Relaxed structures: Fm-3m PrH2(111) on P4/nmm PrSF(001)

6 cells of PrH2(111) on 5 of PrSF(001), with [10-1] along [100]; the film is strained by +1.4% and −2.5% in the plane and +0.3% along its normal. The learned potential PET-MAD placed the film on the substrate, for up to three pairs of terminations. DFT then relaxed up to 6 Å on each side of the interface, with the rest of the substrate held and the rest of the film rigid, and the same atoms of each slab alone.

The interface (30 F, 48 H, 54 Pr and 30 S atoms), relaxed in r2SCAN+rVV10:
162
Lattice="3.9719 0 0 0 19.8597 0 0 0 46.08" pbc="T T F"
S 1.99 0 6.77
S 1.99 3.972 6.77
S 1.99 7.944 6.77
S 1.99 11.915 6.77
S 1.99 15.887 6.77
Pr 0.005 1.98 7.7
Pr 0.005 5.952 7.7
Pr 0.005 9.924 7.7
Pr 0.005 13.896 7.7
Pr 0.005 17.868 7.7
F 1.989 1.982 9.342
F 0.006 3.967 9.344
F 1.989 5.954 9.342
F 0.006 7.939 9.344
F 1.989 9.926 9.342
F 0.006 11.911 9.344
F 1.989 13.898 9.342
F 0.006 15.883 9.344
F 1.989 17.87 9.342
F 0.006 19.855 9.344
Pr 1.987 -0.002 10.97
Pr 1.987 3.97 10.97
Pr 1.987 7.942 10.97
Pr 1.987 11.914 10.97
Pr 1.987 15.886 10.97
S 0 1.986 11.839
S 0 5.958 11.839
S 0 9.93 11.839
S 0 13.902 11.839
S 0 17.874 11.839
S 1.986 0 13.912
S 1.986 3.972 13.912
S 1.986 7.944 13.912
S 1.986 11.916 13.912
S 1.986 15.888 13.912
Pr 0 1.986 14.758
Pr 0 5.958 14.758
Pr 0 9.93 14.758
Pr 0 13.902 14.758
Pr 0 17.874 14.758
F 0 0 16.34
F 1.986 1.986 16.34
F 0 3.972 16.34
F 1.986 5.958 16.34
F 0 7.944 16.34
F 1.986 9.93 16.34
F 0 11.916 16.34
F 1.986 13.902 16.34
F 0 15.888 16.34
F 1.986 17.874 16.34
Pr 1.986 0 17.921
Pr 1.986 3.972 17.921
Pr 1.986 7.944 17.921
Pr 1.986 11.916 17.921
Pr 1.986 15.888 17.921
S 0 1.986 18.767
S 0 5.958 18.767
S 0 9.93 18.767
S 0 13.902 18.767
S 0 17.874 18.767
S 1.986 0 20.84
S 1.986 3.972 20.84
S 1.986 7.944 20.84
S 1.986 11.916 20.84
S 1.986 15.888 20.84
Pr 0.001 5.946 21.635
Pr 0.001 9.93 21.624
Pr 0.001 13.884 21.613
Pr 0 17.887 21.627
Pr 0 1.978 21.674
F 1.988 5.914 23.237
F 0.002 7.996 23.233
F 1.987 13.855 23.244
F 1.988 9.946 23.326
F 0.002 11.862 23.284
F 0.002 15.914 23.253
F 0.002 3.853 23.388
F 1.988 17.902 23.419
F 1.988 1.939 23.515
F 0.002 19.839 23.543
Pr 1.988 7.939 24.745
Pr 1.988 15.807 24.706
Pr 1.988 11.889 24.832
Pr 1.988 4.031 24.897
Pr 1.989 19.801 25.006
S 0.003 6.019 25.556
S 0.002 13.858 25.665
S 0.003 9.924 25.933
S 0.003 17.594 26.107
S 0.004 2.006 26.287
H 1.991 19.398 27.244
H 1.99 4.796 27.328
H 1.991 11.954 27.361
Pr 0.006 6.256 28.345
Pr 1.992 9.63 28.299
Pr 0.007 13.042 28.403
H 0.008 15.315 28.367
Pr 1.994 16.459 28.397
Pr 0.006 19.639 28.462
Pr 1.992 2.866 28.56
H 0.006 8.505 28.585
H 0.006 4.055 29.164
H 1.992 7.305 29.189
H 0.007 10.777 29.163
H 1.993 14.141 29.176
H 1.992 0.621 29.324
H 0.008 17.473 29.276
H 0.006 1.889 29.529
H 1.994 9.555 30.701
H 1.994 16.215 30.744
H 0.007 6.279 30.795
H 0.008 12.951 30.801
H 0.008 19.529 30.823
H 1.993 2.966 30.851
Pr 0.008 4.058 31.649
Pr 1.994 7.309 31.643
Pr 0.008 10.695 31.598
Pr 0.008 17.306 31.644
Pr 1.994 0.691 31.701
Pr 1.994 13.97 31.655
H 0.008 8.438 32.416
H 1.994 11.724 32.447
H 0.008 15.059 32.443
H 0.008 1.8 32.465
H 1.994 5.095 32.463
H 1.994 18.335 32.467
H 1.994 0.712 33.98
H 0.008 4.022 33.98
H 1.994 7.332 33.98
H 0.008 10.642 33.98
H 1.994 13.952 33.98
H 0.008 17.262 33.98
Pr 0.007 1.78 34.85
Pr 1.993 5.09 34.85
Pr 0.007 8.399 34.85
Pr 1.993 11.709 34.85
Pr 0.007 15.019 34.85
Pr 1.993 18.329 34.85
H 1.994 2.854 35.742
H 0.008 6.164 35.742
H 1.994 9.474 35.742
H 0.008 12.784 35.742
H 1.994 16.094 35.742
H 0.008 19.404 35.742
H 0.006 1.766 37.292
H 1.992 5.076 37.292
H 0.006 8.386 37.292
H 1.992 11.696 37.292
H 0.006 15.006 37.292
H 1.992 18.316 37.292
Pr 1.995 2.84 38.081
Pr 0.009 6.15 38.081
Pr 1.995 9.46 38.081
Pr 0.009 12.77 38.081
Pr 1.995 16.079 38.081
Pr 0.009 19.39 38.081
H 1.994 0.603 39.036
H 0.008 3.913 39.036
H 1.994 7.223 39.036
H 0.008 10.533 39.036
H 1.994 13.843 39.036
H 0.008 17.153 39.036

The strained slab of Fm-3m PrH2(111) alone (48 H and 24 Pr atoms), relaxed in r2SCAN+rVV10:
72
Lattice="3.9719 0 0 0 19.8597 0 0 0 25.6" pbc="T T F"
H 0.018 1.871 7.134
H 2.004 5.181 7.134
H 0.018 8.491 7.134
H 2.004 11.801 7.134
H 0.018 15.111 7.134
H 2.004 18.421 7.134
Pr 2.004 2.949 8.089
Pr 0.018 6.259 8.089
Pr 2.004 9.569 8.089
Pr 0.018 12.879 8.089
Pr 2.004 16.189 8.089
Pr 0.018 19.498 8.089
H 2.004 0.711 8.802
H 0.018 4.021 8.802
H 2.004 7.331 8.802
H 0.018 10.641 8.802
H 2.004 13.951 8.802
H 0.018 17.261 8.802
H 2.006 2.93 10.387
H 0.02 6.24 10.387
H 2.006 9.55 10.387
H 0.02 12.86 10.387
H 2.006 16.17 10.387
H 0.02 19.48 10.387
Pr 2.006 0.694 11.221
Pr 0.02 4.004 11.221
Pr 2.006 7.314 11.221
Pr 0.02 10.624 11.221
Pr 2.006 13.934 11.221
Pr 0.02 17.244 11.221
H 0.02 1.762 12.059
H 2.006 5.071 12.059
H 0.02 8.381 12.059
H 2.006 11.691 12.059
H 0.02 15.001 12.059
H 2.006 18.311 12.059
H 2.009 0.686 13.585
H 0.023 3.996 13.585
H 2.009 7.306 13.585
H 0.023 10.616 13.585
H 2.009 13.926 13.585
H 0.023 17.235 13.585
Pr 0.022 1.753 14.454
Pr 2.008 5.063 14.454
Pr 0.022 8.373 14.454
Pr 2.008 11.683 14.454
Pr 0.022 14.993 14.454
Pr 2.008 18.303 14.454
H 2.009 2.828 15.346
H 0.023 6.138 15.346
H 2.009 9.448 15.346
H 0.023 12.758 15.346
H 2.009 16.068 15.346
H 0.023 19.378 15.346
H 0.021 1.74 16.896
H 2.007 5.05 16.896
H 0.021 8.36 16.896
H 2.007 11.67 16.896
H 0.021 14.98 16.896
H 2.007 18.29 16.896
Pr 2.01 2.814 17.686
Pr 0.024 6.123 17.686
Pr 2.01 9.433 17.686
Pr 0.024 12.743 17.686
Pr 2.01 16.053 17.686
Pr 0.024 19.363 17.686
H 2.009 0.577 18.641
H 0.023 3.887 18.641
H 2.009 7.197 18.641
H 0.023 10.507 18.641
H 2.009 13.817 18.641
H 0.023 17.127 18.641
